Relaxed structures from a DFT study of Sb on Ga's site at the inversion domain boundary of the type IDB* on (10-10) in GaN (P63mc)

They can include metastable forms and reference structures, such as a clean host or a free molecule. Learned potentials proposed many of the starting structures, and made any amorphous part.

A guest at one site (Ga143N144Sb), relaxed in r2SCAN:
288
Lattice="9.551 0 0 0 10.3685 0 0 0 33.1744" pbc="T T T"
N 0.001 3.205 0.866
N 3.182 3.205 0.866
N 6.367 3.204 0.855
Ga -0.001 5.16 0.864
Ga 3.184 5.16 0.864
Ga 6.367 5.158 0.858
N 0 8.389 0.863
N 3.184 8.389 0.863
N 6.367 8.39 0.853
Ga 0.002 10.341 0.875
Ga 3.182 10.341 0.875
Ga 6.367 10.341 0.873
N 1.592 0.615 1.8
N 4.773 0.613 1.795
N 7.961 0.613 1.795
Ga 1.592 2.565 1.783
Ga 4.78 2.564 1.77
Ga 7.955 2.564 1.77
N 1.592 5.798 1.777
N 4.779 5.798 1.776
N 7.955 5.798 1.776
Ga 1.592 7.754 1.783
Ga 4.781 7.752 1.775
Ga 7.954 7.752 1.775
N 1.592 3.201 3.632
N 4.79 3.208 3.604
N 7.945 3.208 3.604
Ga 1.592 5.161 3.617
Ga 4.781 5.165 3.617
Ga 7.954 5.165 3.617
N 1.592 8.403 3.618
N 4.786 8.395 3.605
N 7.949 8.395 3.605
Ga 4.773 10.342 3.638
Ga 7.961 10.342 3.638
Ga 1.592 10.354 3.647
Ga 3.213 2.574 4.51
Ga 6.367 2.56 4.528
Ga 9.522 2.574 4.51
N 3.186 5.802 4.506
N 6.367 5.801 4.544
N 9.549 5.802 4.506
Ga 3.192 7.74 4.507
Ga 9.543 7.74 4.507
Ga 6.367 7.756 4.539
N 0.001 0.618 4.586
N 3.183 0.618 4.586
N 6.367 0.615 4.551
N 3.291 3.368 6.334
N 9.444 3.369 6.334
N 3.254 8.309 6.332
N 9.481 8.309 6.332
N 6.367 3.21 6.368
Ga 6.367 5.155 6.389
Ga 3.187 5.302 6.389
Ga 9.547 5.302 6.389
N 6.367 8.415 6.383
Ga 3.197 10.244 6.418
Ga 9.538 10.244 6.418
Ga 6.367 10.352 6.4
Sb 1.592 2.443 7.068
N 4.76 0.614 7.282
N 7.975 0.614 7.282
Ga 4.8 2.597 7.276
Ga 7.934 2.597 7.276
N 4.805 5.789 7.294
N 7.93 5.789 7.294
N 1.592 5.85 7.277
Ga 4.802 7.752 7.279
Ga 7.933 7.752 7.279
Ga 1.592 8.019 7.358
N 1.592 10.124 7.505
Ga 4.773 0.647 9.234
Ga 7.962 0.647 9.234
N 1.592 2.56 9.171
N 4.781 2.631 9.219
N 7.954 2.631 9.219
Ga 1.592 5.845 9.204
Ga 4.775 5.834 9.233
Ga 7.959 5.834 9.233
N 4.776 7.816 9.234
N 7.959 7.816 9.234
Ga 1.592 0.511 9.255
N 1.592 7.775 9.311
N 6.367 0.02 10.119
Ga 3.19 3.246 10.097
Ga 9.545 3.246 10.097
Ga 6.367 3.262 10.113
N 0.006 5.181 10.109
N 3.178 5.181 10.109
N 6.367 5.203 10.125
Ga 3.191 8.426 10.138
Ga 6.367 8.442 10.115
Ga 9.544 8.427 10.138
N 3.207 0.008 10.16
N 9.528 0.008 10.16
N 0.005 2.614 11.943
N 3.179 2.614 11.943
Ga 3.188 0.663 11.982
Ga 6.367 0.663 11.965
Ga 9.546 0.663 11.982
N 6.367 2.614 11.953
Ga 0.003 5.842 11.954
Ga 3.181 5.842 11.954
Ga 6.367 5.853 11.964
N 3.191 7.79 11.98
N 6.367 7.802 11.963
N 9.544 7.79 11.98
N 1.592 0.018 12.884
N 4.781 0.023 12.887
N 7.953 0.023 12.887
Ga 1.592 3.253 12.87
Ga 4.775 3.253 12.868
Ga 7.96 3.253 12.868
N 1.592 5.203 12.873
N 4.775 5.205 12.872
N 7.96 5.205 12.872
Ga 1.592 8.43 12.88
Ga 4.779 8.436 12.885
Ga 7.956 8.436 12.885
Ga 1.592 0.661 14.72
Ga 4.778 0.663 14.721
Ga 7.957 0.663 14.721
N 1.592 2.615 14.709
N 4.774 2.617 14.708
N 7.961 2.617 14.708
Ga 1.592 5.847 14.712
Ga 4.775 5.847 14.712
Ga 7.96 5.847 14.712
N 1.592 7.799 14.721
N 4.778 7.799 14.723
N 7.957 7.799 14.723
N -0.001 0.024 15.635
N 3.185 0.024 15.635
N 6.367 0.025 15.639
Ga 0 3.256 15.628
Ga 3.183 3.256 15.628
Ga 6.367 3.257 15.627
N 0 5.208 15.63
N 3.183 5.208 15.63
N 6.367 5.209 15.629
Ga 0 8.439 15.634
Ga 3.184 8.439 15.634
Ga 6.367 8.44 15.638
Ga 0 0.666 17.471
Ga 3.184 0.666 17.471
Ga 6.367 0.666 17.473
N 0 2.619 17.466
N 3.184 2.619 17.466
N 6.367 2.62 17.466
Ga 0 5.85 17.467
Ga 3.184 5.85 17.467
Ga 6.367 5.85 17.467
N 0 7.803 17.472
N 3.184 7.803 17.472
N 6.367 7.802 17.475
N 1.592 0.028 18.388
N 4.775 0.028 18.389
N 7.96 0.028 18.389
Ga 1.592 3.26 18.383
Ga 4.776 3.26 18.383
Ga 7.959 3.26 18.383
N 1.592 5.212 18.385
N 4.775 5.212 18.385
N 7.959 5.212 18.385
Ga 1.592 8.444 18.387
Ga 4.775 8.444 18.388
Ga 7.96 8.444 18.388
Ga 1.592 0.668 20.226
Ga 4.775 0.668 20.227
Ga 7.959 0.668 20.227
N 1.592 2.622 20.222
N 4.776 2.622 20.222
N 7.959 2.622 20.222
Ga 1.592 5.852 20.224
Ga 4.776 5.852 20.224
Ga 7.959 5.852 20.224
N 1.592 7.806 20.225
N 4.775 7.806 20.226
N 7.959 7.806 20.226
N 0 0.032 21.142
N 3.184 0.032 21.142
N 6.367 0.032 21.142
Ga 0 3.267 21.132
Ga 3.184 3.267 21.132
Ga 6.367 3.267 21.132
N 0 5.216 21.14
N 3.184 5.216 21.14
N 6.367 5.216 21.14
Ga 0 8.451 21.134
Ga 3.184 8.451 21.134
Ga 6.367 8.451 21.134
Ga 0 0.673 22.988
Ga 3.184 0.673 22.988
Ga 6.367 0.672 22.988
N 0 2.617 22.973
N 3.184 2.617 22.973
N 6.367 2.617 22.973
Ga 0 5.857 22.986
Ga 3.184 5.857 22.986
Ga 6.367 5.857 22.986
N 0 7.801 22.975
N 3.184 7.801 22.975
N 6.367 7.801 22.975
N 1.592 0.045 23.868
N 4.776 0.045 23.868
N 7.959 0.045 23.868
Ga 1.592 3.248 23.858
Ga 4.776 3.248 23.858
Ga 7.959 3.248 23.858
N 1.592 5.229 23.865
N 4.776 5.229 23.866
N 7.959 5.229 23.866
Ga 1.592 8.433 23.86
Ga 4.776 8.433 23.86
Ga 7.959 8.433 23.86
N 1.592 3.184 25.803
N 4.776 3.184 25.804
N 7.959 3.184 25.804
Ga 1.592 5.165 25.811
Ga 4.775 5.165 25.811
Ga 7.959 5.165 25.811
N 1.592 8.369 25.805
N 4.775 8.369 25.805
N 7.959 8.369 25.805
Ga 1.592 10.35 25.813
Ga 4.776 10.35 25.813
Ga 7.959 10.35 25.813
N 0 0.613 26.699
N 3.184 0.613 26.699
N 6.367 0.613 26.699
Ga 0 2.557 26.684
Ga 3.183 2.557 26.684
Ga 6.367 2.557 26.684
N 0 5.797 26.696
N 3.183 5.797 26.696
N 6.367 5.797 26.696
Ga 0 7.741 26.684
Ga 3.183 7.741 26.684
Ga 6.367 7.741 26.684
N 0.001 3.197 28.529
N 3.183 3.197 28.529
N 6.367 3.197 28.53
Ga 0 5.147 28.537
Ga 3.183 5.147 28.537
Ga 6.367 5.147 28.537
N 0.001 8.382 28.53
N 3.183 8.382 28.53
N 6.367 8.382 28.53
Ga 0 10.331 28.54
Ga 3.183 10.331 28.54
Ga 6.367 10.331 28.54
Ga 1.592 2.561 29.446
Ga 4.775 2.561 29.445
Ga 7.96 2.561 29.445
N 1.592 5.792 29.447
N 4.775 5.792 29.445
N 7.96 5.792 29.445
Ga 1.592 7.746 29.446
Ga 4.775 7.746 29.444
Ga 7.96 7.746 29.444
N 1.592 0.607 29.451
N 4.775 0.607 29.451
N 7.959 0.607 29.451
N 1.592 3.201 31.285
N 4.774 3.201 31.283
N 7.961 3.201 31.283
Ga 1.592 5.154 31.285
Ga 4.775 5.154 31.283
Ga 7.96 5.154 31.283
N 1.592 8.386 31.284
N 4.774 8.386 31.282
N 7.961 8.386 31.282
Ga 1.592 10.338 31.29
Ga 4.775 10.338 31.29
Ga 7.96 10.338 31.29
N 0.001 0.61 32.209
N 3.183 0.61 32.209
N 6.367 0.61 32.208
Ga 0.001 2.563 32.202
Ga 3.183 2.563 32.202
Ga 6.367 2.562 32.195
N 0 5.795 32.2
N 3.184 5.795 32.2
N 6.367 5.795 32.195
Ga 0 7.748 32.201
Ga 3.183 7.748 32.201
Ga 6.367 7.748 32.195

A guest at one site (Ga143N144Sb), relaxed in r2SCAN:
288
Lattice="9.551 0 0 0 10.3685 0 0 0 33.1744" pbc="T T T"
N 3.184 3.216 0.847
N 6.366 3.218 0.83
N 9.548 3.216 0.847
Ga 6.366 5.17 0.846
Ga 3.184 5.17 0.852
Ga 9.549 5.17 0.852
N 3.183 8.4 0.861
N 6.366 8.399 0.859
N 9.55 8.4 0.861
Ga 3.183 10.353 0.857
Ga 6.366 10.35 0.856
Ga 9.549 10.353 0.857
Ga 4.784 2.577 1.75
Ga 7.949 2.577 1.75
N 1.591 0.628 1.773
N 4.776 0.623 1.775
N 7.957 0.623 1.775
Ga 1.591 2.582 1.758
N 1.591 5.811 1.766
N 4.777 5.812 1.765
N 7.955 5.812 1.765
Ga 1.591 7.762 1.777
Ga 4.775 7.763 1.778
Ga 7.958 7.763 1.778
N 1.591 3.227 3.597
N 4.793 3.223 3.575
N 7.94 3.223 3.575
Ga 1.591 5.185 3.606
Ga 4.78 5.176 3.6
Ga 7.953 5.176 3.6
N 1.591 8.409 3.616
N 4.778 8.407 3.619
N 7.954 8.407 3.619
Ga 1.591 10.358 3.61
Ga 4.779 10.358 3.617
Ga 7.953 10.358 3.617
N 0.002 0.625 4.529
N 3.18 0.625 4.53
N 6.366 0.631 4.54
Ga 3.201 2.567 4.465
Ga 6.366 2.583 4.522
Ga 9.531 2.567 4.465
N 3.189 5.834 4.507
N 6.366 5.809 4.53
N 9.544 5.834 4.506
Ga 3.183 7.785 4.536
Ga 6.366 7.759 4.536
Ga 9.55 7.785 4.536
N 3.303 3.235 6.26
N 9.429 3.235 6.26
Ga 3.21 5.203 6.339
Ga 9.523 5.203 6.339
Ga 0.004 0.039 6.393
Ga 3.177 0.039 6.393
N 6.366 3.231 6.373
Ga 6.366 5.174 6.378
N 6.366 8.406 6.382
N 0 8.457 6.386
N 3.182 8.457 6.386
Ga 6.366 10.347 6.383
N 1.591 5.855 7.197
N 4.782 0.611 7.278
N 7.951 0.611 7.278
N 1.591 0.738 7.325
Ga 4.806 2.583 7.272
Ga 7.926 2.583 7.272
N 4.776 5.805 7.261
N 7.957 5.805 7.261
Ga 1.591 7.806 7.265
Ga 4.771 7.786 7.279
Ga 7.962 7.786 7.279
Sb 1.591 2.907 7.509
Ga 4.773 0.634 9.231
Ga 7.96 0.634 9.231
N 4.762 2.619 9.233
N 7.971 2.619 9.233
Ga 1.591 5.802 9.175
Ga 4.773 5.811 9.215
Ga 7.96 5.811 9.215
N 1.591 7.797 9.219
N 4.782 7.788 9.224
N 7.951 7.788 9.224
Ga 1.591 0.541 9.322
N 1.591 2.385 9.683
N 6.366 0.006 10.116
Ga 6.366 3.238 10.12
N 0.007 5.169 10.104
N 3.175 5.169 10.104
N 6.366 5.181 10.107
Ga 3.195 8.388 10.121
Ga 6.366 8.428 10.11
Ga 9.538 8.388 10.121
N 3.222 10.315 10.138
N 9.511 10.315 10.138
Ga 3.205 3.219 10.222
Ga 9.528 3.219 10.222
Ga 3.189 0.645 11.973
Ga 6.366 0.646 11.968
Ga 9.544 0.645 11.973
N 6.366 2.598 11.967
Ga 0.002 5.82 11.961
Ga 3.179 5.82 11.961
Ga 6.366 5.836 11.955
N 3.184 7.766 11.966
N 6.366 7.784 11.953
N 9.549 7.766 11.966
N 3.224 2.592 12.054
N 9.509 2.592 12.054
N 1.591 0 12.876
N 4.78 -0.001 12.886
N 7.953 -0.001 12.886
Ga 1.591 3.219 12.903
Ga 4.8 3.24 12.923
Ga 7.933 3.24 12.923
N 1.591 5.176 12.875
N 4.78 5.193 12.876
N 7.953 5.193 12.876
Ga 1.591 8.414 12.875
Ga 4.776 8.416 12.877
Ga 7.957 8.416 12.877
Ga 1.591 0.644 14.718
Ga 4.778 0.646 14.723
Ga 7.955 0.646 14.723
N 1.591 2.595 14.742
Ga 1.591 5.828 14.713
Ga 4.776 5.835 14.716
Ga 7.957 5.835 14.716
N 1.591 7.782 14.715
N 4.776 7.785 14.718
N 7.957 7.785 14.718
N 4.787 2.598 14.753
N 7.946 2.598 14.753
N 3.183 0.008 15.635
N 6.366 0.007 15.643
N 9.55 0.008 15.635
Ga 3.184 3.239 15.645
Ga 9.548 3.239 15.645
N 3.183 5.193 15.632
N 6.366 5.197 15.637
N 9.549 5.193 15.632
Ga -0.001 8.424 15.632
Ga 3.183 8.424 15.632
Ga 6.366 8.425 15.636
Ga 6.366 3.244 15.667
Ga -0.001 0.653 17.472
Ga 3.183 0.653 17.472
Ga 6.366 0.653 17.477
N 3.183 2.606 17.483
N 6.366 2.605 17.497
N 9.549 2.606 17.483
Ga 3.183 5.838 17.469
Ga 6.366 5.84 17.473
Ga 9.55 5.838 17.469
N 3.183 7.79 17.471
N 6.366 7.791 17.474
N 9.55 7.79 17.471
N 1.591 0.016 18.389
N 4.773 0.016 18.391
N 7.96 0.016 18.391
Ga 1.591 3.249 18.392
Ga 4.772 3.249 18.397
Ga 7.96 3.249 18.397
N 1.591 5.201 18.387
N 4.774 5.202 18.389
N 7.959 5.202 18.389
Ga 1.591 8.433 18.385
Ga 4.774 8.433 18.387
Ga 7.959 8.433 18.387
Ga 1.591 0.659 20.226
Ga 4.774 0.659 20.228
Ga 7.959 0.659 20.228
N 1.591 2.613 20.23
N 4.773 2.613 20.234
N 7.959 2.613 20.234
Ga 1.591 5.844 20.224
Ga 4.774 5.844 20.226
Ga 7.959 5.844 20.226
N 1.591 7.798 20.225
N 4.774 7.798 20.226
N 7.958 7.798 20.226
N 0 0.024 21.142
N 3.182 0.024 21.142
N 6.366 0.025 21.142
Ga 0 3.26 21.137
Ga 3.182 3.26 21.137
Ga 6.366 3.26 21.137
N 0 5.209 21.141
N 3.182 5.209 21.141
N 6.366 5.209 21.141
Ga -0.001 8.444 21.133
Ga 3.182 8.444 21.133
Ga 6.366 8.444 21.133
Ga -0.001 0.668 22.986
Ga 3.182 0.668 22.986
Ga 6.366 0.668 22.985
N -0.001 2.612 22.977
N 3.182 2.612 22.977
N 6.366 2.612 22.977
Ga -0.001 5.853 22.985
Ga 3.182 5.853 22.984
Ga 6.366 5.853 22.984
N -0.001 7.797 22.974
N 3.183 7.797 22.974
N 6.366 7.797 22.974
N 1.591 0.041 23.865
N 4.774 0.041 23.864
N 7.958 0.041 23.864
Ga 1.591 3.245 23.858
Ga 4.774 3.245 23.858
Ga 7.958 3.245 23.858
N 1.591 5.226 23.863
N 4.774 5.226 23.863
N 7.958 5.226 23.863
Ga 1.591 8.429 23.857
Ga 4.774 8.429 23.857
Ga 7.958 8.429 23.857
N 1.591 3.186 25.802
N 4.774 3.186 25.802
N 7.958 3.186 25.802
Ga 1.591 5.167 25.807
Ga 4.774 5.166 25.807
Ga 7.958 5.166 25.807
N 1.591 8.37 25.803
N 4.774 8.37 25.803
N 7.958 8.37 25.803
Ga 1.591 10.35 25.808
Ga 4.774 10.35 25.808
Ga 7.958 10.35 25.808
N -0.001 0.614 26.692
N 3.183 0.614 26.692
N 6.366 0.614 26.692
Ga -0.001 2.558 26.679
Ga 3.182 2.558 26.679
Ga 6.366 2.558 26.678
N -0.001 5.799 26.691
N 3.183 5.799 26.691
N 6.366 5.799 26.691
Ga 3.183 7.743 26.681
Ga 6.366 7.743 26.681
Ga 9.55 7.743 26.681
N 0 3.202 28.522
N 3.182 3.202 28.522
N 6.366 3.202 28.523
Ga -0.001 5.151 28.53
Ga 3.182 5.151 28.53
Ga 6.366 5.151 28.53
N -0.001 8.386 28.526
N 3.182 8.386 28.526
N 6.366 8.386 28.526
Ga -0.001 10.335 28.532
Ga 3.182 10.335 28.532
Ga 6.366 10.335 28.532
N 1.591 0.612 29.441
N 4.774 0.612 29.44
N 7.958 0.612 29.44
Ga 1.591 2.566 29.436
Ga 4.774 2.566 29.434
Ga 7.959 2.566 29.434
N 1.591 5.797 29.439
N 4.774 5.798 29.438
N 7.958 5.798 29.438
Ga 1.591 7.751 29.441
Ga 4.774 7.751 29.44
Ga 7.958 7.751 29.44
N 1.591 3.209 31.273
N 4.773 3.209 31.269
N 7.96 3.209 31.269
Ga 1.591 5.162 31.276
Ga 4.774 5.162 31.274
Ga 7.959 5.162 31.274
N 1.591 8.393 31.28
N 4.774 8.393 31.279
N 7.959 8.393 31.279
Ga 1.591 10.345 31.279
Ga 4.774 10.345 31.278
Ga 7.959 10.345 31.278
N 3.183 0.619 32.194
N 6.366 0.618 32.192
N 9.55 0.619 32.194
Ga 3.183 2.572 32.187
Ga 6.366 2.571 32.177
Ga 9.55 2.572 32.187
N 3.183 5.804 32.19
N 6.366 5.805 32.186
N 9.55 5.804 32.19
Ga 3.183 7.757 32.197
Ga 6.366 7.757 32.195
Ga 9.55 7.757 32.197

A guest at one site (Ga143N144Sb), relaxed in r2SCAN:
288
Lattice="9.551 0 0 0 10.3685 0 0 0 33.1744" pbc="T T T"
Ga 3.181 10.339 0.835
Ga 6.328 10.338 0.82
Ga 9.536 10.351 0.844
N 3.176 3.207 0.853
N 6.349 3.208 0.851
N 9.54 3.205 0.862
Ga 3.174 5.158 0.861
Ga 6.352 5.158 0.859
Ga 9.539 5.159 0.865
N 3.174 8.386 0.859
N 6.345 8.385 0.857
N 9.537 8.395 0.859
N 1.601 0.611 1.729
N 7.908 0.612 1.698
N 4.759 0.612 1.775
Ga 1.586 2.562 1.771
Ga 4.763 2.567 1.776
Ga 7.94 2.562 1.767
N 1.583 5.805 1.776
N 4.764 5.794 1.789
N 7.944 5.808 1.773
Ga 4.76 7.746 1.783
Ga 1.578 7.756 1.775
Ga 7.944 7.756 1.77
Ga 7.907 10.353 3.527
N 1.619 3.232 3.6
N 4.766 3.199 3.621
N 7.909 3.242 3.595
Ga 1.602 5.167 3.612
Ga 4.764 5.155 3.628
Ga 7.925 5.171 3.609
N 1.566 8.389 3.625
N 4.76 8.389 3.626
N 7.949 8.388 3.622
Ga 4.754 10.342 3.615
Ga 1.575 10.358 3.569
N 9.484 0.784 4.201
N 6.356 0.595 4.533
Ga 6.358 2.55 4.525
Ga 3.176 2.556 4.536
Ga 9.536 2.654 4.461
N 9.539 5.744 4.531
Ga 6.354 7.742 4.537
Ga 9.532 7.684 4.523
Ga 3.165 7.754 4.54
N 3.162 0.602 4.551
N 3.178 5.804 4.555
N 6.351 5.795 4.56
Sb 0.177 10.266 6.272
N 0.031 3.183 6.367
N 3.216 3.203 6.378
N 6.377 3.171 6.376
Ga 3.204 5.137 6.393
Ga 6.353 5.114 6.398
Ga 9.548 5.149 6.404
N 9.504 8.076 6.438
N 3.17 8.378 6.398
N 6.368 8.37 6.39
Ga 3.235 10.33 6.41
Ga 6.398 10.313 6.378
N 4.835 0.57 7.287
N 8.009 0.579 7.278
Ga 4.791 2.549 7.274
Ga 1.636 2.639 7.324
Ga 7.985 2.596 7.269
N 1.614 5.692 7.318
N 7.931 5.669 7.328
N 4.781 5.771 7.293
Ga 7.897 7.644 7.308
Ga 1.614 7.658 7.296
Ga 4.771 7.75 7.279
N 1.786 0.689 7.446
Ga 4.796 0.643 9.239
Ga 7.99 0.656 9.249
N 4.78 2.624 9.225
N 7.971 2.629 9.219
Ga 4.785 5.838 9.241
N 1.607 7.794 9.237
N 4.783 7.82 9.228
N 7.958 7.792 9.243
Ga 1.649 0.712 9.339
N 1.594 2.691 9.278
Ga 1.602 5.805 9.264
Ga 7.958 5.805 9.267
N 0.028 0.021 10.134
N 6.396 0.019 10.125
Ga 3.209 3.274 10.136
Ga 6.37 3.251 10.11
Ga 9.545 3.273 10.141
N 3.206 5.212 10.147
N 6.362 5.194 10.143
Ga 0.012 8.435 10.103
Ga 3.192 8.441 10.12
Ga 6.375 8.44 10.118
N 3.228 0.017 10.174
N 0.001 5.209 10.153
Ga 0.009 0.669 11.983
Ga 3.212 0.673 12.001
Ga 6.382 0.671 11.972
N 0.003 2.619 11.976
N 3.198 2.624 11.977
N 6.377 2.621 11.96
Ga 0.006 5.866 11.985
Ga 3.195 5.862 11.984
Ga 6.371 5.856 11.978
N 0.009 7.814 11.961
N 3.194 7.809 11.97
N 6.373 7.806 11.965
N 1.606 0.033 12.889
N 4.801 0.029 12.898
N 7.969 0.029 12.887
Ga 1.6 3.262 12.884
Ga 4.789 3.262 12.888
Ga 7.963 3.261 12.886
N 1.599 5.216 12.886
N 4.784 5.214 12.893
N 7.964 5.215 12.888
Ga 1.601 8.447 12.881
Ga 4.786 8.444 12.886
Ga 7.966 8.444 12.88
Ga 1.6 0.673 14.726
Ga 4.789 0.672 14.732
Ga 7.966 0.672 14.725
N 1.598 2.625 14.722
N 4.785 2.624 14.725
N 7.964 2.624 14.723
Ga 1.598 5.857 14.724
Ga 4.782 5.857 14.728
Ga 7.964 5.857 14.725
N 1.598 7.809 14.72
N 4.782 7.808 14.724
N 7.966 7.809 14.719
N 0.007 0.033 15.638
N 3.192 0.033 15.639
N 6.379 0.032 15.644
Ga 0.006 3.265 15.638
Ga 3.19 3.264 15.638
Ga 6.374 3.265 15.642
N 0.006 5.217 15.638
N 3.189 5.217 15.64
N 6.374 5.217 15.641
Ga 0.006 8.448 15.636
Ga 3.19 8.449 15.637
Ga 6.375 8.448 15.639
Ga 0.004 0.673 17.475
Ga 3.188 0.673 17.476
Ga 6.373 0.673 17.478
N 0.004 2.626 17.474
N 3.188 2.626 17.474
N 6.371 2.626 17.477
Ga 0.004 5.858 17.475
Ga 3.187 5.858 17.476
Ga 6.372 5.858 17.477
N 0.004 7.81 17.473
N 3.187 7.811 17.474
N 6.372 7.81 17.475
N 1.596 0.035 18.389
N 4.78 0.035 18.39
N 7.965 0.035 18.391
Ga 1.595 3.267 18.389
Ga 4.779 3.267 18.39
Ga 7.963 3.267 18.391
N 1.595 5.219 18.39
N 4.779 5.219 18.391
N 7.964 5.219 18.391
Ga 1.595 8.451 18.389
Ga 4.779 8.451 18.389
Ga 7.963 8.451 18.389
Ga 1.593 0.674 20.228
Ga 4.777 0.674 20.229
Ga 7.961 0.674 20.229
N 1.593 2.628 20.226
N 4.776 2.628 20.227
N 7.96 2.628 20.227
Ga 1.593 5.858 20.228
Ga 4.777 5.858 20.229
Ga 7.961 5.858 20.229
N 1.593 7.812 20.225
N 4.776 7.812 20.226
N 7.96 7.812 20.226
N 0.002 0.037 21.141
N 3.185 0.037 21.141
N 6.369 0.037 21.141
Ga 0.001 3.272 21.135
Ga 3.184 3.272 21.135
Ga 6.368 3.272 21.135
N 0.001 5.221 21.142
N 3.184 5.221 21.142
N 6.368 5.221 21.142
Ga 0.001 8.457 21.135
Ga 3.184 8.457 21.134
Ga 6.368 8.457 21.135
Ga 3.182 0.677 22.986
Ga 6.366 0.677 22.987
Ga 9.55 0.677 22.986
N 3.181 2.621 22.974
N 6.365 2.621 22.974
N 9.549 2.621 22.973
Ga 3.182 5.861 22.988
Ga 6.366 5.861 22.988
Ga 9.549 5.861 22.987
N 3.181 7.805 22.973
N 6.365 7.805 22.973
N 9.549 7.805 22.973
N 1.59 0.048 23.862
N 4.774 0.048 23.862
N 7.958 0.048 23.863
Ga 1.589 3.252 23.858
Ga 4.773 3.252 23.858
Ga 7.957 3.252 23.858
N 1.59 5.233 23.865
N 4.774 5.233 23.865
N 7.957 5.233 23.865
Ga 1.589 8.436 23.857
Ga 4.773 8.436 23.857
Ga 7.957 8.436 23.857
N 1.585 3.189 25.801
N 4.769 3.188 25.802
N 7.954 3.188 25.802
Ga 1.586 5.169 25.81
Ga 4.77 5.169 25.81
Ga 7.954 5.169 25.81
N 1.585 8.372 25.801
N 4.769 8.372 25.801
N 7.953 8.372 25.801
Ga 1.585 10.353 25.806
Ga 4.77 10.353 25.807
Ga 7.954 10.353 25.807
N 3.177 0.616 26.687
N 6.362 0.616 26.688
N 9.545 0.616 26.69
Ga 3.177 2.56 26.679
Ga 6.362 2.56 26.68
Ga 9.545 2.56 26.681
N 3.178 5.8 26.693
N 6.362 5.8 26.694
N 9.545 5.8 26.695
Ga 3.177 7.744 26.68
Ga 6.361 7.744 26.68
Ga 9.545 7.744 26.681
N 3.173 3.201 28.523
N 6.36 3.2 28.524
N 9.542 3.2 28.525
Ga 3.174 5.149 28.534
Ga 6.36 5.149 28.534
Ga 9.543 5.149 28.535
N 3.174 8.384 28.524
N 6.359 8.384 28.524
N 9.542 8.384 28.526
Ga 3.173 10.333 28.525
Ga 6.36 10.333 28.526
Ga 9.542 10.333 28.53
N 1.583 0.61 29.435
N 4.765 0.611 29.424
N 7.95 0.61 29.435
Ga 1.583 2.564 29.44
Ga 4.766 2.564 29.435
Ga 7.95 2.564 29.44
N 1.583 5.794 29.444
N 4.767 5.794 29.44
N 7.951 5.794 29.444
Ga 1.583 7.748 29.441
Ga 4.766 7.746 29.437
Ga 7.95 7.748 29.441
N 1.581 3.204 31.278
N 4.763 3.205 31.271
N 7.948 3.203 31.278
Ga 1.581 5.156 31.283
Ga 4.764 5.155 31.278
Ga 7.949 5.155 31.283
N 1.581 8.387 31.28
N 4.763 8.385 31.274
N 7.947 8.387 31.28
Ga 1.581 10.34 31.273
Ga 4.76 10.338 31.256
Ga 7.946 10.341 31.273
N 3.178 0.612 32.176
N 6.343 0.613 32.166
N 9.54 0.614 32.18
Ga 3.175 2.565 32.191
Ga 6.352 2.566 32.19
Ga 9.54 2.566 32.196
N 3.174 5.795 32.197
N 6.355 5.795 32.195
N 9.54 5.796 32.2
Ga 3.173 7.747 32.195
Ga 6.353 7.746 32.193
Ga 9.539 7.75 32.197
